Relaxed structures: amorphous SiO2/HfO2 with an oxide layer of 75% Al and 25% Be

Each slab has the added oxide between SiO2 below and HfO2 above. Learned potentials melted, quenched and relaxed it. DFT then relaxed only its middle, for up to 12 steps.

A slab (Al6Be2Hf24O107Si24), relaxed in r2SCAN:
163
Lattice="10.5 0 0 0 10.5 0 0 0 28" pbc="T T F"
O 7.371 4.934 5.144
O 4.651 5.591 5.116
O 6.246 7.569 5.331
O 1.428 1.684 5.391
O 9.384 2.866 5.386
O 2.756 3.813 5.352
Si 6.162 5.963 5.633
O 9.777 0.232 5.655
O 4.251 1.66 5.818
Si 3.29 5.213 5.935
O 2.093 6.323 5.947
Si 10.389 1.69 5.959
Si 2.782 2.344 6.04
O 6.855 2.518 5.996
Si 8.045 3.649 5.972
O 6.211 10.37 5.957
O 8.3 8.687 6.104
O 0.492 8.458 6.294
Si 6.706 8.83 6.277
Si 5.757 1.38 6.431
Si 9.676 9.382 6.539
Si 1.117 7.121 6.986
O 6.214 5.723 7.239
O 8.59 4.231 7.412
O 3.717 4.89 7.465
O 10.267 6.33 7.471
O 10.495 1.789 7.591
O 2.528 2.356 7.659
O 6.161 8.542 7.774
O 5.701 1.542 8.044
O 9.468 9.701 8.11
Si 9.78 4.975 8.238
O 0.676 4.146 8.276
Si 5.046 5.304 8.27
O 2.06 7.514 8.257
Si 1.121 2.605 8.433
O 3.958 9.174 8.889
Si 5.234 8.19 9.027
O 5.612 4.035 9.096
O 4.787 6.632 9.146
O 1.378 9.929 9.054
Si 2.451 8.724 9.254
Si 5.427 2.454 9.39
Si 10.314 9.561 9.456
O 9.321 5.065 9.775
O 10.341 8.036 9.931
O 1.286 2.19 9.963
O 3.938 2.387 10.033
O 5.925 8.453 10.469
O 6.423 2.007 10.625
O 9.796 10.413 10.743
Si 2.626 1.846 10.77
O 2.466 8.161 10.796
O 2.858 0.34 11.14
Al 0.84 7.638 11.273
Si 9.627 5.16 11.373
O 0.37 6.107 11.741
O 10.219 3.72 11.999
O 8.261 5.672 12.038
Si 5.765 8.908 11.981
Si 6.403 1.411 12.124
O 6.566 10.283 12.101
O 2.343 2.662 12.235
Si 9.808 9.78 12.274
O 8.828 8.523 12.385
Al 2.562 9.717 12.39
O 0.858 9.043 12.461
O 4.229 8.932 12.677
O 4.967 1.496 12.906
Si 0.95 3.429 12.987
Al 8.033 7.113 12.962
O 6.264 7.739 13.076
O 9.672 0.445 13.309
O 7.271 1.941 13.382
O 1.69 4.77 13.526
Al 3.484 1.995 13.595
O 2.574 0.405 13.793
Al 4.651 7.784 14.046
O 3.76 6.331 14.069
O 0.695 2.444 14.23
O 3.89 3.664 14.303
Be 0.023 1.025 14.366
Si 2.954 5.026 14.466
O 8.494 6.668 14.554
Hf 6.186 1.165 14.898
O 7.218 10.058 15.246
O 4.09 1.482 15.373
O 0.615 0.176 15.55
O 4.364 8.657 15.493
Al 2.307 0.714 15.558
O 0.105 5.13 15.594
Si 9.626 6.407 15.618
O 10.479 7.736 15.996
O 2.718 4.843 16.118
O 6.312 2.681 16.271
Hf 4.209 3.391 16.449
O 2.128 2.315 16.649
O 5.614 4.972 16.964
O 8.708 5.932 16.962
O 5.668 0.2 17.089
O 9.146 0.327 17.096
O 9.346 3.19 17.077
Hf 0.765 3.962 17.064
Hf 0.238 9.397 17.128
O 2.456 10.187 17.08
Hf 7.459 9.557 17.164
Hf 7.535 4.179 17.318
Hf 4.271 9.13 17.378
O 6.081 8.107 17.71
O 8.972 8.478 17.953
O 4.105 2.482 18.256
Hf 2.29 1.271 18.527
Hf 9.346 1.642 18.543
Hf 5.386 6.29 18.54
O 3.624 7.597 18.507
Hf 5.813 1.448 18.642
Hf 9.634 6.74 18.628
O 0.888 7.795 18.616
O 0.685 2.551 18.703
O 7.453 2.686 18.712
O 0.421 5.164 18.715
O 0.528 0.063 18.934
O 7.413 0.086 19.016
O 7.378 5.399 18.987
O 4.038 0.036 19.07
O 3.998 5.104 19.123
Be 2.243 7.259 19.174
O 5.738 1.212 20.649
O 9.247 1.215 20.647
O 9.245 6.465 20.649
O 2.244 1.213 20.655
O 2.244 6.462 20.651
O 5.741 6.463 20.651
O 2.242 3.94 20.845
O 5.739 3.941 20.84
O 9.241 3.943 20.842
O 2.244 9.188 20.843
O 5.74 9.191 20.847
O 9.244 9.195 20.843
Hf 0.491 5.059 21.134
Hf 3.99 5.06 21.136
Hf 7.49 5.06 21.134
Hf 0.495 10.311 21.136
Hf 3.991 10.309 21.14
Hf 7.492 10.308 21.134
Hf 2.241 2.475 22.236
Hf 5.74 2.474 22.23
Hf 9.241 2.473 22.229
Hf 2.242 7.724 22.234
Hf 5.742 7.723 22.235
Hf 9.243 7.726 22.231
O 0.492 1.185 22.606
O 3.993 1.186 22.609
O 7.493 1.185 22.6
O 0.492 6.436 22.603
O 3.991 6.435 22.606
O 7.493 6.435 22.603
O 0.489 3.626 22.66
O 3.991 3.627 22.662
O 7.489 3.624 22.656
O 0.492 8.878 22.661
O 3.99 8.876 22.667
O 7.492 8.876 22.66

A slab (Al6Be2Hf24O107Si24), relaxed in r2SCAN:
163
Lattice="10.5 0 0 0 10.5 0 0 0 29" pbc="T T F"
O 0.847 8.879 5.491
O 0.932 1.259 5.707
O 0.265 6.257 5.818
O 2.784 7.264 5.834
Si 1.23 7.497 6.262
Si 0.783 10.255 6.343
O 1.045 3.868 6.412
O 5.348 8.243 6.444
O 8.918 4.305 6.48
O 4.71 5.647 6.571
Si 10.377 4.962 6.725
Si 4.135 7.156 6.691
Si 1.398 2.364 6.836
O 9.794 10.191 6.939
O 8.168 1.87 7.062
O 2.973 2.084 7.138
O 4.761 0.127 7.228
O 6.418 3.913 7.259
Si 7.937 3.423 7.435
O 7.31 9.97 7.444
O 2.071 10.156 7.361
Si 5.804 9.42 7.512
Si 8.584 0.428 7.686
Si 3.33 0.616 7.767
Si 5.347 4.935 7.887
O 1.03 7.616 7.891
O 0.608 2.029 8.217
O 3.703 7.353 8.249
O 10.328 5.417 8.287
O 4.253 4.157 8.796
O 5.888 6.121 8.909
O 8.192 3.64 9.009
O 5.713 8.797 9.016
Si 0.256 6.779 9.056
O 9.165 0.664 9.208
Si 4.938 7.411 9.306
O 3.46 0.611 9.375
O 9.534 7.713 9.634
Si 10.451 1.583 9.655
Si 3.698 3.918 10.266
O 1.182 6.66 10.401
O 1.151 0.922 10.523
O 2.216 4.499 10.527
O 9.856 2.745 10.64
Si 8.32 3.299 10.567
Si 2.758 1.055 10.757
O 3.518 2.461 10.773
O 4.541 7.324 10.858
O 7.259 2.233 11.152
O 4.803 4.659 11.168
Si 9.015 8.027 11.153
O 7.642 7.159 11.324
O 8.015 4.661 11.371
Si 1.729 5.647 11.537
O 8.659 9.542 11.617
Si 4.609 6.079 11.879
Si 7.412 5.864 12.244
O 3.138 0.552 12.256
O 10.052 7.561 12.285
O 3.085 6.031 12.489
Si 6.778 1.988 12.695
O 5.198 2.172 12.831
O 0.785 5.264 12.806
O 5.897 6.039 12.852
O 7.136 0.487 13.143
Si 8.224 9.809 13.176
Si 3.713 1.703 13.326
O 2.75 3.016 13.35
Al 10.045 6.331 13.438
O 8.33 5.776 13.597
O 7.59 2.969 13.688
O 7.328 8.534 13.718
O 9.412 10.025 14.223
Hf 2.679 4.645 14.51
O 4.787 8.296 14.663
O 3.867 1.155 14.838
Si 6.347 8.384 14.978
O 2.715 6.655 15.108
O 9.911 6.658 15.179
Al 7.707 2.829 15.386
Al 8.235 5.971 15.399
O 4.022 3.969 15.682
Al 9.717 0.1 15.833
O 1.213 4.552 15.802
O 6.915 7.058 15.838
Al 3.489 8.14 15.812
O 0.885 0.564 16.138
O 8.366 1.288 16.075
Al 4.165 2.277 16.136
O 6.166 2.607 16.241
O 7.958 4.428 16.177
O 6.562 9.475 16.167
Hf 1.1 6.674 16.378
O 1.841 8.57 16.407
Be 1.229 9.838 17.142
Be 1.25 1.602 17.156
Hf 6.653 0.695 17.266
O 9.873 9.464 17.281
O 2.571 2.464 17.378
O 4.302 8.479 17.404
O 4.728 1.314 17.561
O 10.412 5.69 17.712
O 2.498 5.825 17.656
O 0.074 2.457 17.779
Hf 6.486 4.027 17.884
O 5.521 5.81 17.94
Hf 6.245 7.828 17.934
Hf 1.32 4.121 17.996
O 2.061 10.339 18.438
O 7.415 2.04 18.539
O 8.065 7.276 18.532
O 7.172 9.701 18.63
O 7.985 4.381 19.069
Hf 9.117 9.218 19.125
Hf 3.773 2.181 19.205
Hf 3.735 5.933 19.217
Hf 3.482 9.218 19.236
Hf 9.216 2.421 19.267
Hf 9.296 5.908 19.31
O 5.183 3.622 19.418
O 2.682 4.043 19.472
O 2.63 7.505 19.618
O 9.86 0.546 19.71
O 5.218 7.64 19.702
O 4.621 0.453 19.846
O 10.444 4.087 19.757
O 10.253 7.651 19.795
O 3.841 2.292 21.389
O 9.088 2.29 21.386
O 3.836 5.783 21.391
O 9.085 5.783 21.393
O 3.839 9.282 21.393
O 9.088 9.28 21.391
O 1.113 2.286 21.586
O 6.365 2.285 21.581
O 1.111 5.785 21.595
O 6.362 5.784 21.588
O 1.113 9.283 21.589
O 6.363 9.284 21.586
Hf 0.001 0.535 21.873
Hf 5.251 0.535 21.875
Hf 5.248 4.034 21.874
Hf 10.498 4.034 21.878
Hf 5.248 7.532 21.875
Hf 10.498 7.534 21.881
Hf 2.586 2.285 22.973
Hf 7.835 2.285 22.97
Hf 2.584 5.783 22.978
Hf 7.833 5.783 22.976
Hf 2.584 9.283 22.977
Hf 7.833 9.283 22.974
O 3.879 0.536 23.345
O 9.127 0.537 23.34
O 3.877 4.034 23.348
O 9.127 4.033 23.35
O 3.876 7.533 23.346
O 1.438 0.535 23.399
O 6.688 0.536 23.399
O 1.436 4.033 23.405
O 6.686 4.033 23.399
O 1.436 7.536 23.409
O 6.685 7.535 23.402
O 9.126 7.534 23.351
